Relaxed structures: P42/mnm TaO2(100) on R-3c Ga2O3(0001)

3 cells of TaO2(100) on 2 of Ga2O3(0001), with [010] along [1-210]; the film is strained by +0.9% and +0.8% in the plane and −1.0% along its normal. The learned potential PET-MAD placed the film on the substrate, for up to three pairs of terminations. DFT then relaxed up to 6 Å on each side of the interface, with the rest of the substrate held and the rest of the film rigid, and the same atoms of each slab alone.

The interface (32 Ga, 78 O and 15 Ta atoms), relaxed in r2SCAN+rVV10:
125
Lattice="4.9855 0 0 0 8.6351 0 0 0 43.2" pbc="T T F"
Ga 0 2.878 6.682
Ga 2.492 7.196 6.682
O 1.554 0.06 6.817
O 4.154 1.317 6.817
O 1.766 2.94 6.816
O 4.047 4.377 6.817
O 1.662 5.634 6.817
O 4.259 7.258 6.816
Ga 2.492 1.438 7.706
Ga 4.984 5.756 7.706
Ga 4.985 0 8.059
Ga 2.492 4.318 8.059
O 3.268 0.106 9.056
O 0.952 1.434 9.057
O 3.258 2.776 9.056
O 0.775 4.424 9.056
O 3.445 5.751 9.057
O 0.765 7.094 9.056
Ga 4.985 2.879 9.912
Ga 2.492 7.196 9.912
Ga 2.493 1.44 10.475
Ga 0 5.757 10.475
O 4.229 1.568 11.306
O 1.513 2.878 11.306
O 4.229 4.188 11.306
O 1.736 5.886 11.306
O 4.005 7.196 11.306
O 1.736 8.506 11.306
Ga 0 0 12.131
Ga 2.493 4.318 12.131
Ga 0 2.878 12.719
Ga 2.493 7.196 12.719
O 3.473 0 13.543
O 0.756 1.31 13.543
O 3.249 3.008 13.543
O 0.98 4.318 13.543
O 3.249 5.628 13.543
O 0.756 7.325 13.543
Ga 2.493 1.439 14.367
Ga 0 5.757 14.367
Ga 0 0 14.956
Ga 2.493 4.318 14.956
O 1.736 0.129 15.78
O 4.005 1.439 15.78
O 1.736 2.749 15.78
O 4.229 4.447 15.78
O 1.513 5.757 15.78
O 4.229 7.067 15.78
Ga 0 2.878 16.604
Ga 2.493 7.196 16.604
Ga 2.493 1.439 17.193
Ga 0 5.757 17.193
O 0.741 1.556 18.003
O 3.461 2.877 18.022
O 0.762 4.182 17.997
O 3.239 5.891 17.999
O 0.984 7.2 18.017
O 3.237 8.525 18.045
Ga 2.491 4.332 18.828
Ga 4.98 8.623 18.845
Ga 4.975 2.906 19.389
Ga 2.464 7.171 19.455
O 3.979 4.328 20.218
O 1.642 5.61 20.239
O 4.209 7.301 20.222
O 1.48 0.016 20.296
O 4.302 1.341 20.319
O 1.677 2.927 20.255
Ga 2.563 1.39 21.067
Ga 4.891 5.754 21.263
Ga 2.387 4.329 21.59
Ga 4.918 8.564 21.682
O 3.096 2.753 22.323
O 3.188 0.066 22.366
O 3.338 5.706 22.441
O 0.706 4.353 22.483
O 0.659 7.092 22.505
Ga 4.804 2.845 22.765
Ga 2.406 7.151 23.064
O 0.592 1.302 23.276
O 2.374 2.88 24.7
O 1.84 5.739 24.722
O 2.103 8.174 24.701
Ta 1.454 1.266 25.194
Ta 1.546 4.186 25.757
Ta 0.991 7.051 26.021
O 0.256 2.734 26.193
O 0.14 0.19 26.26
O 0.009 5.353 26.361
O 2.691 1.318 26.815
O 2.798 4.208 27.14
O 2.484 6.986 27.12
Ta 3.904 2.578 27.914
Ta 3.865 8.482 27.884
Ta 3.919 5.785 28.012
O 0.036 1.264 28.907
O 4.946 4.186 28.854
O 4.982 7.084 29.103
O 2.537 2.725 29.343
O 2.53 5.62 29.427
O 2.51 8.51 29.366
Ta 1.445 1.302 30.401
Ta 1.445 4.18 30.401
Ta 1.445 7.059 30.401
O 0.374 2.741 31.465
O 0.374 5.62 31.465
O 0.374 8.498 31.465
O 2.821 1.296 31.862
O 2.821 4.174 31.862
O 2.821 7.053 31.862
Ta 3.959 2.736 32.845
Ta 3.959 5.615 32.845
Ta 3.959 8.493 32.845
O 0.104 1.298 33.905
O 0.104 4.176 33.905
O 0.104 7.055 33.905
O 2.732 2.743 34.48
O 2.732 5.621 34.48
O 2.732 8.5 34.48
Ta 1.484 1.305 35.216
Ta 1.484 4.184 35.216
Ta 1.484 7.062 35.216
O 1.091 2.743 36.457
O 1.091 5.621 36.457
O 1.091 8.5 36.457

The strained slab of P42/mnm TaO2(100) alone (30 O and 15 Ta atoms), relaxed in r2SCAN+rVV10:
45
Lattice="4.9855 0 0 0 8.6351 0 0 0 25.6" pbc="T T F"
O 1.371 8.438 6.599
O 1.979 2.708 7.044
O 1.979 5.534 7.045
Ta 1.254 1.123 8.008
Ta 1.254 7.119 8.009
Ta 1.494 4.121 8.164
O 4.904 8.438 8.743
O 0.142 2.708 8.826
O 0.143 5.534 8.827
O 2.623 1.265 9.371
O 2.623 6.977 9.371
O 2.825 4.121 9.502
Ta 3.764 8.44 10.423
Ta 3.849 2.519 10.454
Ta 3.85 5.723 10.454
O 4.864 4.122 11.338
O 4.964 1.214 11.442
O 4.964 7.027 11.442
O 2.441 2.697 11.843
O 2.442 5.546 11.842
O 2.399 8.439 11.872
Ta 1.359 1.244 12.884
Ta 1.359 4.122 12.884
Ta 1.359 7 12.884
O 0.288 2.683 13.948
O 0.288 5.561 13.948
O 0.288 8.44 13.948
O 2.735 1.238 14.345
O 2.735 4.116 14.345
O 2.735 6.994 14.345
Ta 3.873 2.678 15.328
Ta 3.873 5.556 15.328
Ta 3.873 8.435 15.328
O 0.018 1.24 16.388
O 0.018 4.118 16.388
O 0.018 6.996 16.388
O 2.646 2.685 16.963
O 2.646 5.563 16.963
O 2.646 8.442 16.963
Ta 1.398 1.247 17.699
Ta 1.398 4.125 17.699
Ta 1.398 7.004 17.699
O 1.005 2.685 18.939
O 1.005 5.563 18.939
O 1.005 8.441 18.939
